Relaxed surfaces of Sn3SrCa2Te6 (P-3m1)

Miller indices refer to the conventional cell with roughly a = 4.5 Å, c = 22.1 Å. A slab's termination, or an adsorbate's site, needn't be the most stable one. Unless it was free, the lattice is the bulk crystal's, which may come from another functional.

A (01-14) slab (8 Ca, 12 Sn, 4 Sr and 24 Te atoms), relaxed in r2SCAN+rVV10 with the first 24 atoms held:
48
Lattice="4.5274 0 0 0 27.353 0 0 0 25.2044" pbc="T T F"
Te 0 13.827 10.912
Sn 2.264 16.082 10.93
Te 0 18.352 10.936
Te 0 0.017 11.006
Ca 2.264 2.262 11.03
Sr 2.264 11.428 10.996
Ca 2.264 20.595 10.962
Te 0 22.839 10.986
Sn 2.264 25.105 10.996
Te 0 4.505 11.056
Sn 2.264 6.775 11.062
Te 0 9.029 11.08
Te 2.264 16.076 14.125
Sn 0 18.33 14.142
Te 2.264 20.6 14.149
Sn 0 0 14.208
Te 2.264 2.265 14.218
Ca 0 4.51 14.243
Sr 0 13.677 14.208
Ca 0 22.843 14.174
Te 2.264 25.088 14.199
Te 2.264 6.753 14.268
Sn 0 9.023 14.275
Te 2.264 11.278 14.292
Te 2.264 11.542 7.728
Sr 0 9.14 7.842
Te 2.264 16.131 7.811
Te 2.264 20.595 7.819
Te 2.264 2.242 7.888
Te 2.264 6.767 7.931
Sn 0 13.803 7.897
Ca 0 18.364 7.887
Te 2.264 25.157 7.878
Ca 0 0.029 7.957
Sn 0 4.499 8.032
Sn 0 22.858 7.967
Sn 2.264 2.247 17.238
Sn 2.264 20.606 17.173
Ca 2.264 25.076 17.247
Ca 2.264 6.741 17.318
Sn 2.264 11.302 17.307
Te 0 18.338 17.274
Te 0 22.862 17.317
Te 0 27.301 17.326
Te 0 4.51 17.385
Te 0 8.974 17.394
Sr 2.264 15.964 17.362
Te 0 13.563 17.476

A (0001) slab (4 Ca, 6 Sn, 2 Sr and 12 Te atoms), relaxed in r2SCAN+rVV10 with the first 14 atoms held:
24
Lattice="4.5274 0 0 0 7.8418 0 0 0 37.8101" pbc="T T F"
Te 2.264 1.307 13.204
Te 0 5.228 13.204
Sn 0 0 15.054
Sn 2.264 3.921 15.054
Te 0 2.614 16.905
Te 2.264 6.535 16.905
Ca 2.264 1.307 18.729
Ca 0 5.228 18.729
Te 0 0 20.553
Te 2.264 3.921 20.553
Sn 0 2.614 22.408
Sn 2.264 6.535 22.408
Te 2.264 1.307 24.246
Te 0 5.228 24.246
Sn 2.264 1.501 8.12
Te 0 0.039 9.489
Te 2.264 3.92 9.57
Ca 0 2.638 11.337
Ca 2.264 6.516 11.404
Sr 0 0.012 26.241
Sr 2.264 3.906 26.292
Te 0 2.596 28.249
Te 2.264 6.518 28.335
Sn 0 5.028 29.668

A (01-13) slab (12 Ca, 18 Sn, 6 Sr and 36 Te atoms), relaxed in r2SCAN+rVV10:
72
Lattice="9.0549 0 0 -2.2637 25.3096 0 0 0 25.8151" pbc="T T F"
Sn -0.015 0.467 7.914
Te 2.214 2.334 8.005
Te 6.854 2.355 8.001
Ca 4.526 4.518 8.439
Ca 0.011 4.524 8.487
Te 2.292 6.712 8.591
Te 6.769 6.708 8.583
Sn 4.533 8.9 8.939
Sn -0.007 9.006 8.944
Te 6.803 11.224 9.148
Te 2.254 11.222 9.164
Sr 0.002 13.561 9.459
Sr 4.527 13.55 9.453
Te 2.268 15.937 9.673
Te 6.786 15.93 9.676
Sn -0.007 18.172 10.126
Sn 4.535 18.155 10.121
Te 2.26 20.453 10.356
Te 6.792 20.496 10.382
Ca 0.04 22.608 10.779
Ca 4.483 22.605 10.78
Te 6.788 24.831 10.805
Te 2.259 24.819 10.926
Sn 2.347 1.841 11.012
Sn 6.726 1.843 11.063
Te -0.004 4.02 11.524
Te 4.529 4.009 11.467
Ca 2.249 6.23 11.719
Ca 6.805 6.213 11.675
Te -0.018 8.514 11.902
Te 4.548 8.499 11.909
Sn 6.79 10.737 12.308
Sn 2.266 10.755 12.307
Te 0.003 12.972 12.726
Te 4.525 12.973 12.721
Sr 2.264 15.388 12.908
Sr 6.791 15.388 12.908
Te 0.003 17.803 13.094
Te 4.524 17.804 13.089
Sn 2.262 20.021 13.508
Sn 6.793 20.039 13.507
Te -0.021 22.277 13.906
Te 4.546 22.262 13.913
Ca 2.278 24.547 14.096
Ca 6.777 24.563 14.14
Te 6.795 1.447 14.291
Te 2.263 1.458 14.348
Sn 0.066 3.623 14.752
Sn 4.444 3.626 14.803
Te 2.269 5.958 14.889
Te 6.794 5.945 15.01
Ca 0.045 8.171 15.035
Ca 4.488 8.168 15.036
Te 6.791 10.281 15.433
Te 2.267 10.323 15.459
Sn -0.007 12.621 15.694
Sn 4.534 12.605 15.689
Te 2.26 14.839 16.142
Te 6.796 14.846 16.139
Sr 0.001 17.226 16.362
Sr 4.526 17.215 16.356
Te 2.273 19.555 16.651
Te 6.78 19.552 16.668
Sn 4.535 21.77 16.871
Sn -0.005 21.876 16.876
Te 2.236 24.064 17.224
Te 6.813 24.068 17.232
Ca 6.78 0.943 17.328
Ca 2.265 0.948 17.376
Te -0.063 3.111 17.814
Te 4.577 3.132 17.81
Sn 6.806 5 17.901

A (12-34) slab (16 Ca, 24 Sn, 8 Sr and 48 Te atoms), relaxed in r2SCAN+rVV10:
96
Lattice="11.9785 0 0 -5.1336 23.1809 0 0 0 25.5034" pbc="T T F"
Te 9.448 8.807 7.611
Te 11.162 1.202 7.749
Te 2.557 12.887 7.684
Te 4.159 4.83 7.757
Sr 0.007 10.863 7.794
Te 7.802 16.786 7.777
Te 0.782 20.422 7.831
Sn 6.873 7.05 7.904
Sn 5.082 14.943 7.982
Sn 3.434 22.571 7.99
Ca 1.624 3.105 8.08
Ca -1.748 18.677 8.139
Te 5.177 9.133 9.036
Sr 7.744 11.17 9.035
Te 6.95 1.532 9.131
Te -1.686 13.259 9.06
Te -0.047 5.37 9.191
Sn 2.629 6.882 9.172
Sn 0.93 14.827 9.189
Te 3.555 17.099 9.209
Ca 9.509 3.36 9.251
Ca 6.141 18.898 9.321
Te -3.424 20.929 9.267
Sn -0.764 22.462 9.256
Te 7.652 5.715 10.449
Sn -1.693 7.83 10.361
Sn -3.357 15.673 10.423
Sn 0.03 0.153 10.453
Ca 5.083 3.8 10.514
Sr 3.421 11.563 10.511
Te 5.994 13.633 10.473
Te 4.268 21.235 10.513
Te 0.814 9.583 10.606
Ca 1.688 19.352 10.585
Te 2.519 1.944 10.744
Te -0.853 17.465 10.788
Sn 6.047 8.135 11.905
Te 8.497 9.961 11.93
Sn 7.772 0.484 11.958
Te 10.24 2.312 12.038
Ca 0.79 4.226 12.031
Te 3.37 6.099 11.995
Sr -0.899 11.98 12.011
Te 1.703 14.017 11.985
Sn 4.357 16.024 12.011
Te 6.878 17.801 12.095
Ca -2.583 19.735 12.09
Te -0.019 21.638 12.061
Te 6.008 2.68 13.443
Ca 8.573 4.583 13.414
Te -0.889 6.517 13.408
Sn 3.351 0.652 13.546
Sn 1.632 8.294 13.492
Te 4.286 10.301 13.518
Sr 6.888 12.338 13.492
Te 2.619 18.219 13.509
Ca 5.199 20.092 13.473
Te -4.251 22.006 13.466
Te -2.507 14.357 13.573
Sn -0.058 16.182 13.599
Te 6.842 6.853 14.715
Te 3.47 22.374 14.759
Ca 4.302 4.966 14.918
Te 5.175 14.735 14.897
Te 1.721 3.082 14.991
Te -0.005 10.685 15.03
Sr 2.568 12.754 14.992
Ca 0.906 20.518 14.99
Sn 11.093 0.984 15.05
Sn 9.347 8.645 15.081
Sn 7.682 16.488 15.142
Te -1.663 18.603 15.055
Sn 6.753 1.856 16.248
Te 9.413 3.389 16.237
Ca -0.152 5.419 16.182
Te 2.435 7.218 16.295
Sn 5.059 9.49 16.315
Sn 3.361 17.436 16.332
Te 6.037 18.947 16.312
Ca -3.52 20.957 16.252
Te 7.675 11.059 16.444
Te -0.961 22.786 16.372
Sr -1.755 13.148 16.469
Te 0.812 15.185 16.467
Ca 7.737 5.641 17.365
Ca 4.365 21.213 17.423
Sn 2.555 1.747 17.514
Sn 0.908 9.375 17.522
Sn -0.883 17.267 17.599
Te 5.207 3.896 17.672
Te 10.166 7.532 17.727
Sr 5.982 13.455 17.71
Te 1.831 19.488 17.747
Te 3.432 11.431 17.82
Te 6.806 23.115 17.754
Te 8.519 15.511 17.892
